Relaxed structures: Pmc21 AlInN2(010) [wurtzite (10-10)] on Pna21 ZnGeN2(120)

4 cells of AlInN2(010) on 1 of ZnGeN2(120), with [001] along [001]; the film is strained by −3.5% and −4.0% in the plane and +2.9% along its normal. The learned potential PET-MAD placed the film on the substrate, for up to three pairs of terminations. DFT then relaxed up to 6 Å on each side of the interface, with the rest of the substrate held and the rest of the film rigid, and the same atoms of each slab alone.

The interface (32 Al, 28 Ge, 32 In, 120 N and 28 Zn atoms), relaxed in r2SCAN+rVV10:
240
Lattice="5.1819 0 0 0 12.6315 0 0 0 56" pbc="T T F"
N 3.259 1.27 7.427
N 3.144 10.575 7.487
N 3.312 4.528 7.652
N 3.149 7.552 7.71
Ge 4.92 1.263 7.848
Zn 4.992 10.712 7.771
Ge 5.034 4.415 7.905
Zn 5.046 7.581 7.859
N 0.6 2.831 8.299
Zn 2.563 12.243 8.252
Zn 2.576 2.815 8.383
N 0.751 5.887 8.38
Ge 2.618 9.168 8.443
Ge 2.614 6.019 8.476
N 0.573 12.432 8.529
N 0.742 9.143 8.618
N 3.318 9.197 10.223
N 3.135 5.905 10.289
Ge 5.167 9.221 10.334
Ge 5.171 12.347 10.346
N 3.146 2.844 10.437
Zn 5.16 2.831 10.446
Zn 5.158 6.048 10.407
N 3.325 12.457 10.351
N 0.58 10.79 11.139
N 0.744 1.166 11.217
Zn 2.601 7.632 11.242
Zn 2.614 10.775 11.236
Ge 2.61 1.251 11.257
Ge 2.598 4.423 11.261
N 0.569 7.736 11.297
N 0.73 4.434 11.368
N 3.152 1.218 13.048
N 3.322 4.525 12.965
Zn 0.004 1.337 13.098
Ge 0 4.523 13.077
Ge 0 7.679 13.074
N 3.322 7.778 13.126
Zn 0.004 10.805 13.088
N 3.152 10.791 13.217
N 0.561 6.105 13.891
Zn 2.595 2.927 14.01
Zn 2.595 6.091 14.02
N 0.731 9.119 13.982
Ge 2.591 9.217 14.034
Ge 2.591 12.373 14.031
N 0.561 3.047 14.06
N 0.731 12.371 14.143
N 3.322 12.472 15.73
Ge 0 2.995 15.838
N 3.152 9.165 15.812
Ge 0 12.47 15.841
N 3.322 3.093 15.891
Zn 0.004 6.121 15.853
Zn 0.004 9.284 15.862
N 3.152 6.107 15.982
N 0.561 1.421 16.655
N 0.731 4.434 16.746
Zn 2.595 1.407 16.784
Ge 2.591 4.533 16.798
Ge 2.591 7.689 16.796
Zn 2.595 10.874 16.774
N 0.561 10.994 16.825
N 0.731 7.687 16.907
N 3.322 7.787 18.494
Zn 0.004 1.437 18.617
N 3.152 4.481 18.577
Zn 0.004 4.6 18.627
Ge 0 7.786 18.606
Ge 0 10.942 18.603
N 3.152 1.423 18.746
N 3.322 11.04 18.655
N 0.561 9.368 19.42
Zn 2.595 6.19 19.539
Zn 2.595 9.354 19.549
N 0.731 12.381 19.51
Ge 2.591 3.005 19.56
N 0.561 6.31 19.589
Ge 2.591 12.48 19.563
N 0.731 3.003 19.672
N 3.317 3.101 21.265
N 3.148 12.432 21.344
Ge 5.176 3.107 21.357
Ge 0.002 6.263 21.36
N 3.324 6.353 21.428
Zn 0.004 9.38 21.373
Zn 5.175 12.548 21.367
N 3.154 9.36 21.519
N 0.566 4.677 22.164
N 0.737 7.701 22.243
Zn 2.591 1.504 22.306
N 0.557 1.63 22.341
Zn 2.595 4.677 22.316
Ge 2.59 7.789 22.349
Ge 2.584 10.945 22.319
N 0.727 10.974 22.382
N 3.318 11.047 24.014
Ge 5.167 1.557 24.092
Zn 5.166 4.719 24.092
N 3.154 7.724 24.135
Zn 5.175 7.872 24.122
Ge 5.177 11.006 24.075
N 3.315 1.679 24.216
N 3.15 4.685 24.307
N 0.559 12.615 24.9
N 0.724 2.995 25.017
N 0.589 9.569 25
Ge 2.59 3.122 25.108
N 0.704 6.258 25.073
Ge 2.525 6.267 25.1
Zn 2.589 9.454 25.108
Zn 2.603 12.583 25.101
N 3.021 6.301 26.949
N 3.014 3.133 26.958
In 5.171 3.13 27.031
In 5.168 6.316 27.028
In 5.169 9.464 27.014
In 5.168 12.588 27.004
N 3.046 9.452 27.065
N 3.04 12.6 27.053
Al 2.559 1.514 27.968
Al 2.549 4.727 27.953
Al 2.563 7.908 27.966
Al 2.577 11.022 27.976
N 0.724 1.552 28.18
N 0.723 4.709 28.182
N 0.733 7.875 28.199
N 0.738 11.042 28.202
N 3.315 4.713 29.643
N 3.314 1.575 29.672
N 3.317 7.85 29.678
N 3.318 11.031 29.705
Al 5.155 1.554 29.876
Al 5.154 4.713 29.877
Al 5.157 7.874 29.88
Al 5.159 11.033 29.881
N 0.442 3.138 30.806
N 0.444 6.286 30.809
N 0.448 9.449 30.814
N 0.447 12.617 30.814
In 2.59 3.142 30.872
In 2.591 6.286 30.873
In 2.596 9.443 30.87
In 2.595 12.613 30.873
In 5.179 3.138 32.904
In 5.179 6.295 32.904
In 5.179 9.453 32.904
In 5.179 12.611 32.904
N 3.034 3.13 32.987
N 3.034 6.287 32.987
N 3.034 9.445 32.987
N 3.034 12.603 32.987
Al 2.557 1.553 33.919
Al 2.557 4.711 33.919
Al 2.557 7.869 33.919
Al 2.557 11.027 33.919
N 0.713 1.563 34.092
N 0.713 4.721 34.092
N 0.713 7.879 34.092
N 0.713 11.037 34.092
N 3.305 1.561 35.621
N 3.305 4.719 35.621
N 3.305 7.877 35.621
N 3.305 11.035 35.621
Al 5.148 1.553 35.795
Al 5.148 4.711 35.795
Al 5.148 7.869 35.795
Al 5.148 11.027 35.795
N 0.443 3.13 36.727
N 0.443 6.288 36.727
N 0.443 9.446 36.727
N 0.443 12.604 36.727
In 2.588 3.135 36.812
In 2.588 6.293 36.812
In 2.588 9.451 36.812
In 2.588 12.609 36.812
In 5.179 3.138 38.836
In 5.179 6.295 38.836
In 5.179 9.453 38.836
In 5.179 12.611 38.836
N 3.034 3.13 38.92
N 3.034 6.287 38.92
N 3.034 9.445 38.92
N 3.034 12.603 38.92
Al 2.557 1.553 39.852
Al 2.557 4.711 39.852
Al 2.557 7.869 39.852
Al 2.557 11.027 39.852
N 0.713 1.563 40.024
N 0.713 4.721 40.024
N 0.713 7.879 40.024
N 0.713 11.037 40.024
N 3.305 1.561 41.553
N 3.305 4.719 41.553
N 3.305 7.877 41.553
N 3.305 11.035 41.553
Al 5.148 1.553 41.727
Al 5.148 4.711 41.727
Al 5.148 7.869 41.727
Al 5.148 11.027 41.727
N 0.443 3.13 42.659
In 2.588 3.135 42.744
N 0.443 6.288 42.659
In 2.588 6.293 42.744
N 0.443 9.446 42.659
In 2.588 9.451 42.744
N 0.443 12.604 42.659
In 2.588 12.609 42.744
In 0.009 3.132 44.769
N 3.044 3.134 44.835
In 0.009 6.29 44.769
N 3.044 6.291 44.835
In 0.009 9.448 44.769
N 3.044 9.449 44.835
In 0.009 12.606 44.769
N 3.044 12.607 44.835
Al 2.554 1.554 45.734
Al 2.554 4.712 45.734
Al 2.554 7.87 45.734
Al 2.554 11.028 45.734
N 0.718 1.554 45.956
N 0.718 4.712 45.956
N 0.718 7.87 45.956
N 0.718 11.028 45.956
N 3.32 1.553 47.457
N 3.32 4.711 47.457
N 3.32 7.869 47.457
N 3.32 11.026 47.457
Al 5.159 1.552 47.716
Al 5.159 4.71 47.716
Al 5.159 7.868 47.716
Al 5.159 11.026 47.716
In 2.444 3.132 48.495
In 2.444 6.29 48.495
In 2.444 9.448 48.495
In 2.444 12.606 48.495
N 0.407 3.131 48.601
N 0.407 6.289 48.601
N 0.407 9.447 48.601
N 0.407 12.604 48.601

The strained slab of Pmc21 AlInN2(010) [wurtzite (10-10)] alone (32 Al, 32 In and 64 N atoms), relaxed in r2SCAN+rVV10:
128
Lattice="5.1819 0 0 0 12.6315 0 0 0 34.56" pbc="T T F"
N 3.006 3.135 6.496
N 3.005 6.293 6.496
N 3.006 9.451 6.496
N 3.006 12.609 6.496
In 5.047 3.136 6.592
In 5.047 6.294 6.592
In 5.047 9.451 6.592
In 5.047 12.609 6.592
Al 2.575 1.556 7.372
Al 2.575 4.714 7.372
Al 2.575 7.872 7.372
Al 2.575 11.03 7.372
N 0.739 1.557 7.636
N 0.739 4.715 7.636
N 0.739 7.873 7.636
N 0.739 11.03 7.636
N 3.318 1.556 9.135
N 3.318 4.714 9.135
N 3.318 7.872 9.135
N 3.318 11.03 9.135
Al 5.151 1.557 9.356
Al 5.151 4.715 9.356
Al 5.151 7.873 9.356
Al 5.151 11.031 9.356
N 0.457 3.136 10.262
In 2.607 3.135 10.324
N 0.457 6.294 10.262
In 2.607 6.293 10.324
N 0.457 9.452 10.262
In 2.607 9.451 10.324
N 0.457 12.61 10.262
In 2.607 12.609 10.324
In 0.004 3.139 12.36
N 3.041 3.131 12.444
In 0.004 6.297 12.36
N 3.041 6.289 12.444
N 3.041 9.447 12.444
In 0.004 9.455 12.36
In 0.004 12.613 12.36
N 3.041 12.605 12.444
Al 2.564 1.555 13.376
Al 2.564 4.713 13.376
Al 2.564 7.871 13.376
Al 2.564 11.028 13.376
N 0.721 1.565 13.549
N 0.721 4.723 13.549
N 0.721 7.881 13.549
N 0.721 11.039 13.549
N 3.312 1.563 15.077
N 3.312 4.721 15.077
N 3.312 7.879 15.077
N 3.312 11.037 15.077
Al 5.156 1.555 15.251
Al 5.156 4.713 15.251
Al 5.156 7.87 15.251
Al 5.156 11.028 15.251
N 0.45 3.132 16.184
N 0.45 6.289 16.184
N 0.45 9.447 16.184
N 0.45 12.605 16.184
In 2.596 3.137 16.268
In 2.596 6.295 16.268
In 2.596 9.453 16.268
In 2.596 12.611 16.268
In 0.004 3.139 18.292
In 0.004 6.297 18.292
In 0.004 9.455 18.292
In 0.004 12.613 18.292
N 3.041 3.131 18.376
N 3.041 6.289 18.376
N 3.041 9.447 18.376
N 3.041 12.605 18.376
Al 2.564 1.555 19.308
Al 2.564 4.713 19.308
Al 2.564 7.871 19.308
Al 2.564 11.028 19.308
N 0.721 1.565 19.481
N 0.721 4.723 19.481
N 0.721 7.881 19.481
N 0.721 11.039 19.481
N 3.312 1.563 21.009
N 3.312 4.721 21.009
N 3.312 7.879 21.009
N 3.312 11.037 21.009
Al 5.156 1.555 21.183
Al 5.156 4.713 21.183
Al 5.156 7.87 21.183
Al 5.156 11.028 21.183
N 0.45 3.132 22.116
N 0.45 6.289 22.116
N 0.45 9.447 22.116
N 0.45 12.605 22.116
In 2.596 3.137 22.2
In 2.596 6.295 22.2
In 2.596 9.453 22.2
In 2.596 12.611 22.2
In 0.016 3.134 24.226
In 0.016 6.292 24.226
In 0.016 9.45 24.226
In 0.016 12.607 24.226
N 3.052 3.135 24.291
N 3.052 6.293 24.291
N 3.052 9.451 24.291
N 3.052 12.609 24.291
Al 2.561 1.556 25.19
Al 2.561 4.714 25.19
Al 2.561 7.872 25.19
Al 2.561 11.03 25.19
N 0.725 1.556 25.412
N 0.725 4.714 25.412
N 0.725 7.871 25.412
N 0.725 11.029 25.412
N 3.328 1.554 26.913
N 3.328 4.712 26.913
N 3.328 7.87 26.913
N 3.328 11.028 26.913
Al 5.166 1.554 27.172
Al 5.166 4.712 27.172
Al 5.166 7.87 27.172
Al 5.166 11.028 27.172
In 2.452 3.134 27.951
In 2.452 6.292 27.951
In 2.452 9.45 27.951
In 2.452 12.607 27.951
N 0.414 3.133 28.057
N 0.414 6.291 28.057
N 0.414 9.448 28.057
N 0.414 12.606 28.057
